Relaxed structures from a DFT study of an interstitial N2 molecule in amorphous In-Ga-Zn oxide (In:Ga:Zn = 1:4:1)

They can include metastable forms and reference structures, such as a clean host or a free molecule. Learned potentials proposed many of the starting structures, and made any amorphous part.

A periodic cell (Ga48In12N2O102Zn12), relaxed in r2SCAN:
176
Lattice="12.8856 0 0 0 12.8856 0 0 0 12.8856" pbc="T T T"
In 11.813 8.151 0.013
In 1.714 3.296 0.142
O 7.34 3.2 0.228
O 9.669 4.316 0.18
O 12.154 2.995 0.273
Ga 1.89 7.771 0.26
O 4.494 11.997 0.309
O 3.859 3.967 0.421
Ga 6.222 12.881 0.393
Ga 9.055 2.447 0.559
O 8.461 0.627 0.744
O 5.739 8.303 0.661
O 5.278 1.525 0.893
Ga 1.768 10.71 0.907
O 3.561 6.611 0.997
O 2.81 9.176 1.029
Ga 11.423 11.595 0.956
O 12.314 0.305 1.243
O 12.773 10.314 1.218
Ga 10.2 5.957 1.292
O 0.528 7.442 1.445
O 8.117 8.913 1.358
Ga 7.277 7.202 1.626
Zn 6.346 9.953 1.611
O 6.844 11.738 1.723
O 10.769 7.84 1.821
O 9.883 11.113 1.788
In 3.706 0.569 1.896
O 1.487 4.537 1.851
Ga 4.335 8.053 1.913
O 2.06 1.923 1.983
O 2.061 12.131 2.005
Ga 11.633 3.198 2.092
Zn 3.463 5.006 2.08
Ga 8.555 12.316 2.144
O 10.048 2.309 2.153
O 11.513 5.021 2.237
O 8.64 5.997 2.374
Ga 0.748 0.598 2.513
Zn 9.67 9.326 2.697
N 7.375 2.56 2.813
Zn 0.321 5.909 2.786
O 5.833 6.777 2.751
N 6.816 1.619 2.88
In 12.653 8.993 2.925
O 4.926 9.498 2.864
O 12.812 2.342 3.291
Ga 1.589 3.334 3.318
O 3.41 3.956 3.765
O 4.162 1.209 3.872
Zn 9.741 1.624 3.94
O 2.944 6.888 3.926
O 8.566 12.877 3.892
O 8.695 8.29 4.015
O 1.459 9.767 4.034
O 11.176 9.97 3.979
Ga 9.136 6.562 4.056
O 5.989 4.181 4.169
O 0.156 7.374 4.21
O 0.79 0.067 4.324
O 1.04 4.745 4.487
Ga 5.966 6.382 4.528
Ga 4.802 2.804 4.6
In 4.865 9.972 4.814
O 3.552 11.622 4.794
O 9.182 3.269 4.919
Ga 1.978 8.161 4.857
Ga 1.724 11.441 4.881
O 11.034 0.745 4.993
Ga 2.896 5.349 5.004
O 10.583 5.966 4.967
Ga 7.521 3.903 5.064
O 7.738 5.854 5.204
Ga 4.739 0.1 5.345
Ga 12.725 1.466 5.354
O 6.137 8.206 5.404
O 6.095 11.594 5.369
Ga 7.863 12.033 5.366
O 6.04 1.498 5.575
Ga 11.997 7.096 5.686
Zn 7.978 8.81 5.723
Ga 10.72 10.243 5.709
O 8.846 10.526 5.746
O 11.854 3.229 5.84
O 4.683 5.885 5.829
O 1.447 2.452 5.915
Ga 10.407 4.306 5.914
O 3.53 8.836 5.935
O 4.158 3.287 6.348
Ga 0.527 4.183 6.313
O 11.189 8.56 6.491
O 1.167 7.933 6.602
O 1.324 11.145 6.67
O 2.212 5.093 6.759
O 8.315 0.179 6.927
In 10.444 0.366 6.913
O 7.02 3.8 6.854
O 12.391 5.772 6.871
O 3.741 0.585 7
Ga 2.846 2.212 7.064
Ga 5.312 4.566 7.124
O 11.181 11.334 7.103
Zn 6.92 1.875 7.215
Ga 8.143 5.93 7.189
In 5.07 7.724 7.156
O 8.623 7.711 7.23
O 12.539 0.867 7.284
O 9.585 4.853 7.483
In 2.299 9.556 7.531
Ga 1.804 6.587 7.713
O 6.392 6.145 7.82
Ga 10.264 8.136 8.017
O 4.017 10.784 7.978
Zn 0.05 11.829 8.01
O 10.24 1.984 8.339
O 0.039 3.781 8.28
O 3.399 7.35 8.324
Ga 3.317 12.411 8.439
Ga 12.08 2.209 8.493
O 6.255 9.022 8.52
Ga 11.992 5.379 8.721
Ga 8.023 12.666 8.744
O 5.073 4.271 8.923
O 2.664 2.318 8.978
O 9.482 9.466 9.044
O 6.346 12.043 9.001
O 7.323 1.55 9.143
O 10.987 6.904 9.136
O 1.647 12.557 9.144
O 0.812 6.216 9.222
Ga 5.386 10.505 9.164
Ga 7.846 8.671 9.429
O 2.102 9.358 9.564
O 12.459 10.763 9.742
In 9.259 2.905 9.882
Ga 3.941 3.287 9.927
O 8.088 6.932 9.889
O 9.323 12.292 9.909
In 6.361 5.673 9.954
Ga 1.535 1.217 10.133
O 12.565 1.475 10.113
O 10.961 4.413 10.244
Zn 3.391 8.069 10.17
O 4.124 12.772 10.17
Ga 5.869 0.731 10.258
Zn 9.745 6.1 10.44
In 10.539 10.672 10.433
O 8.131 4.481 10.549
Ga 1.572 5.6 10.721
Ga 0.951 10.103 10.732
O 4.973 7.066 10.849
O 4.617 10.064 10.814
O 3.111 4.586 10.894
O 5.085 2.308 10.997
O 7.478 9.323 11.182
O 6.895 0.017 11.592
O 2.518 6.929 11.615
Ga 3.761 11.556 11.585
Zn 8.933 0.095 11.738
O 9.842 1.909 11.704
Zn 5.707 8.68 11.697
O 1.599 1.535 11.925
O 0.525 4.734 11.876
O 0.614 8.726 11.92
O 5.872 4.938 12.007
O 10.236 9.187 11.96
O 1.966 11.179 11.955
In 11.995 1.15 12.108
Ga 11.546 4.488 12.06
O 10.963 12.105 12.095
Ga 4.149 5.777 12.163
Ga 7.874 4.829 12.393
O 10.949 6.298 12.355
Ga 8.579 8.576 12.455
Ga 5.462 3.079 12.726
O 8.045 6.696 12.807

A periodic cell (Ga48In12N2O102Zn12), relaxed in HSE06:
176
Lattice="12.8856 0 0 0 12.8856 0 0 0 12.8856" pbc="T T T"
In 1.697 3.279 0.146
In 11.837 8.164 0.064
O 7.351 3.215 0.192
O 9.675 4.313 0.16
O 12.137 3.002 0.281
Ga 1.902 7.777 0.28
O 4.494 12.027 0.311
Ga 6.226 0.005 0.404
O 3.855 3.975 0.384
Ga 9.058 2.459 0.56
O 5.77 8.328 0.648
O 8.454 0.644 0.757
O 5.28 1.54 0.882
Ga 1.773 10.713 0.914
O 3.596 6.619 0.998
O 2.834 9.186 1.024
Ga 11.434 11.603 0.973
O 12.328 0.309 1.247
O 12.786 10.329 1.246
Ga 10.28 5.935 1.35
O 8.155 8.894 1.332
O 0.571 7.46 1.491
Ga 7.309 7.196 1.606
Zn 6.405 9.944 1.629
O 6.86 11.743 1.72
O 1.49 4.531 1.833
O 9.891 11.146 1.812
In 3.709 0.585 1.883
O 10.841 7.888 1.899
Ga 4.364 8.083 1.871
O 2.062 1.921 1.977
O 2.076 12.141 1.999
Ga 11.638 3.18 2.103
Zn 3.464 4.998 2.058
O 10.044 2.312 2.157
Ga 8.557 12.341 2.157
O 11.516 4.985 2.353
O 8.693 6.028 2.365
Ga 0.759 0.591 2.521
O 5.872 6.785 2.733
Zn 9.687 9.344 2.704
N 7.37 2.589 2.779
Zn 0.335 5.915 2.805
N 6.822 1.651 2.866
O 4.964 9.488 2.869
In 12.645 8.997 2.953
O 12.827 2.332 3.297
Ga 1.589 3.337 3.302
O 3.404 3.951 3.749
O 8.55 0.014 3.904
O 4.177 1.197 3.857
Zn 9.726 1.652 3.955
O 2.928 6.891 3.955
O 8.687 8.312 4.014
O 11.19 10.003 4.001
Ga 9.135 6.591 4.057
O 1.454 9.768 4.054
O 5.979 4.159 4.155
O 0.152 7.385 4.242
O 0.781 0.063 4.332
O 1.046 4.733 4.48
Ga 5.953 6.426 4.513
Ga 4.798 2.792 4.593
In 4.843 9.983 4.801
O 3.537 11.623 4.814
O 9.166 3.299 4.932
Ga 1.967 8.164 4.876
Ga 1.71 11.439 4.9
O 11.023 0.774 5.009
Ga 2.894 5.34 4.993
O 10.55 5.998 5.013
Ga 7.504 3.924 5.057
O 7.714 5.874 5.182
Ga 4.727 0.098 5.349
Ga 12.718 1.475 5.36
O 6.121 8.22 5.401
O 6.085 11.59 5.361
Ga 7.847 12.047 5.371
O 6.017 1.485 5.593
Ga 11.985 7.103 5.7
Zn 7.963 8.84 5.712
Ga 10.713 10.265 5.718
O 8.84 10.549 5.747
O 4.681 5.884 5.798
O 1.425 2.453 5.931
O 11.831 3.254 5.854
Ga 10.383 4.33 5.939
O 3.533 8.857 5.95
O 4.132 3.287 6.327
Ga 0.519 4.188 6.302
O 11.186 8.576 6.493
O 1.184 7.948 6.627
O 2.206 5.101 6.745
O 1.307 11.136 6.684
O 6.994 3.795 6.833
O 8.315 0.174 6.945
In 10.441 0.381 6.916
O 12.4 5.777 6.874
O 3.719 0.588 7.005
Ga 2.833 2.213 7.064
Ga 5.294 4.563 7.09
Ga 8.086 5.975 7.145
In 5.057 7.737 7.144
O 11.162 11.356 7.111
Zn 6.94 1.877 7.211
O 8.603 7.743 7.232
O 12.518 0.882 7.296
O 9.511 4.895 7.486
In 2.298 9.57 7.543
Ga 1.824 6.59 7.708
O 6.347 6.146 7.789
Ga 10.262 8.146 8.005
O 3.997 10.8 8.006
Zn 0.039 11.837 8.022
O 10.227 1.986 8.347
O 0.047 3.779 8.277
O 3.415 7.34 8.324
Ga 12.062 2.225 8.505
O 6.243 9.038 8.507
Ga 3.311 12.431 8.457
Ga 12.061 5.388 8.733
Ga 8.029 12.641 8.756
O 5.076 4.239 8.888
O 2.661 2.313 8.982
O 6.347 12.046 9.011
O 10.973 6.874 9.086
O 9.489 9.435 9.071
O 7.352 1.531 9.161
O 0.845 6.22 9.228
Ga 5.377 10.512 9.168
O 1.642 12.571 9.155
Ga 7.834 8.652 9.398
O 2.093 9.342 9.568
O 7.995 6.894 9.823
O 12.458 10.755 9.771
In 9.197 2.78 9.915
Ga 3.947 3.276 9.914
In 6.29 5.654 9.931
O 9.314 12.253 9.93
Zn 9.578 5.843 9.98
Ga 1.513 1.229 10.133
O 12.548 1.484 10.123
O 10.967 4.403 10.227
Zn 3.367 8.042 10.174
O 4.132 12.768 10.18
Ga 5.876 0.713 10.274
O 8.121 4.432 10.497
In 10.546 10.649 10.454
Ga 1.59 5.576 10.726
Ga 0.958 10.094 10.747
O 3.155 4.615 10.846
O 4.634 10.076 10.823
O 4.953 7.064 10.858
O 5.097 2.303 10.979
O 7.505 9.274 11.16
O 6.901 0.008 11.606
O 2.497 6.907 11.642
Ga 3.771 11.555 11.596
O 9.84 1.881 11.716
Zn 5.724 8.673 11.679
Zn 8.947 0.058 11.774
O 0.537 4.631 11.798
O 1.575 1.533 11.925
Ga 11.539 4.506 12.045
O 5.878 4.933 11.971
O 0.624 8.742 11.959
O 10.264 9.169 11.977
O 1.981 11.17 11.961
In 12.003 1.154 12.122
O 10.97 12.105 12.112
Ga 4.152 5.767 12.162
Ga 7.911 4.835 12.353
Ga 8.606 8.531 12.427
O 11.117 6.263 12.563
Ga 5.473 3.086 12.703
O 8.038 6.684 12.782
